Relaxed crystal structures

NiIrO4 (I41md), relaxed in r2SCAN:
{"group": "I4_1md", "cell": {"a": 6.229, "c": 6.12}, "sites": [["Ir", "4a", 0, 0, 0], ["Ni", "4a", 0, 0, 0.4902], ["O", "8b", 0, 0.3049, -0.0008], ["O", "8b", 0, 0.3025, 0.4949]]}

Ho5Ir2O12 (C2/m), relaxed in r2SCAN:
{"group": "C2/m", "cell": {"a": 12.223, "b": 5.903, "c": 7.159, "beta": 107.15}, "sites": [["Ho", "2a", 0, 0, 0], ["Ho", "4i", 0.3006, 0, 0.1386], ["Ho", "4i", 0.3084, 0, 0.6712], ["Ir", "4h", 0, 0.2472, 0.5], ["O", "4i", 0.0002, 0, 0.3168], ["O", "4i", 0.5002, 0, 0.6901], ["O", "8j", 0.1522, 0.2495, 0.0732], ["O", "8j", 0.1663, 0.2645, 0.585]]}

Ho5Ir2O12 (C2/m), no spin, relaxed in r2SCAN:
{"group": "C2/m", "cell": {"a": 12.201, "b": 5.944, "c": 7.107, "beta": 107.03}, "sites": [["Ho", "2a", 0, 0, 0], ["Ho", "4i", 0.3, 0, 0.1389], ["Ho", "4i", 0.3068, 0, 0.6678], ["Ir", "4h", 0, 0.2478, 0.5], ["O", "4i", 0.001, 0, 0.3224], ["O", "4i", 0.4995, 0, 0.6874], ["O", "8j", 0.1512, 0.2485, 0.0723], ["O", "8j", 0.1677, 0.2668, 0.5868]]}

Ho5Re2O12 (C2/m), relaxed in r2SCAN:
{"group": "C2/m", "cell": {"a": 12.307, "b": 5.594, "c": 7.457, "beta": 107.94}, "sites": [["Ho", "2a", 0, 0, 0], ["Ho", "4i", 0.3034, 0, 0.1413], ["Ho", "4i", 0.3143, 0, 0.6752], ["Re", "4h", 0, 0.2132, 0.5], ["O", "4i", 0.0013, 0, 0.2934], ["O", "4i", 0.5011, 0, 0.6776], ["O", "8j", 0.154, 0.2521, 0.0736], ["O", "8j", 0.1651, 0.2532, 0.5844]]}
